Relaxed structures: Fm-3m BaO(100) on R-3m Th3N4(0001)

5 cells of BaO(100) on 6 of Th3N4(0001), with [011] along [1-210]; the film is strained by +3.2% and −0.7% in the plane and −0.6% along its normal. The learned potential PET-MAD placed the film on the substrate, for up to three pairs of terminations. DFT then relaxed up to 6 Å on each side of the interface, with the rest of the substrate held and the rest of the film rigid, and the same atoms of each slab alone.

The strained slab of Fm-3m BaO(100) alone (35 Ba and 35 O atoms), relaxed in r2SCAN+rVV10:
70
Lattice="3.872 0 0 0 20.1196 0 0 0 30.24" pbc="T T F"
Ba 0.826 0.745 6.932
Ba 0.833 4.768 6.933
Ba 0.824 8.791 6.931
Ba 0.824 12.815 6.931
Ba 0.823 16.839 6.932
O 2.772 2.73 7.059
O 2.76 6.753 7.058
O 2.766 10.778 7.057
O 2.772 14.802 7.058
O 2.78 18.826 7.059
O 0.831 0.749 9.556
Ba 2.763 2.763 9.63
O 0.828 4.774 9.556
Ba 2.762 6.787 9.631
O 0.826 8.797 9.554
Ba 2.761 10.811 9.629
O 0.827 12.82 9.554
Ba 2.76 14.834 9.63
O 0.829 16.844 9.555
Ba 2.759 18.859 9.63
Ba 0.829 0.753 12.388
O 2.765 2.765 12.388
Ba 0.829 4.777 12.388
O 2.765 6.789 12.388
Ba 0.829 8.801 12.388
O 2.765 10.813 12.388
Ba 0.829 12.825 12.388
O 2.765 14.837 12.388
Ba 0.829 16.849 12.388
O 2.765 18.86 12.388
O 0.829 0.753 15.13
Ba 2.765 2.765 15.13
O 0.829 4.777 15.13
Ba 2.765 6.789 15.13
O 0.829 8.801 15.13
Ba 2.765 10.813 15.13
O 0.829 12.825 15.13
Ba 2.765 14.837 15.13
O 0.829 16.849 15.13
Ba 2.765 18.86 15.13
Ba 0.829 0.753 17.872
O 2.765 2.765 17.872
Ba 0.829 4.777 17.872
O 2.765 6.789 17.872
Ba 0.829 8.801 17.872
O 2.765 10.813 17.872
Ba 0.829 12.825 17.872
O 2.765 14.837 17.872
Ba 0.829 16.849 17.872
O 2.765 18.86 17.872
Ba 2.769 2.768 20.63
Ba 2.769 6.792 20.63
Ba 2.769 10.816 20.63
Ba 2.769 14.84 20.63
Ba 2.769 18.864 20.63
O 0.818 0.754 20.688
O 0.818 4.778 20.688
O 0.818 8.802 20.688
O 0.818 12.826 20.688
O 0.818 16.85 20.688
O 2.758 2.754 23.202
O 2.758 6.778 23.202
O 2.758 10.802 23.202
O 2.758 14.826 23.202
O 2.758 18.85 23.202
Ba 0.828 0.751 23.33
Ba 0.828 4.775 23.33
Ba 0.828 8.799 23.33
Ba 0.828 12.823 23.33
Ba 0.828 16.847 23.33
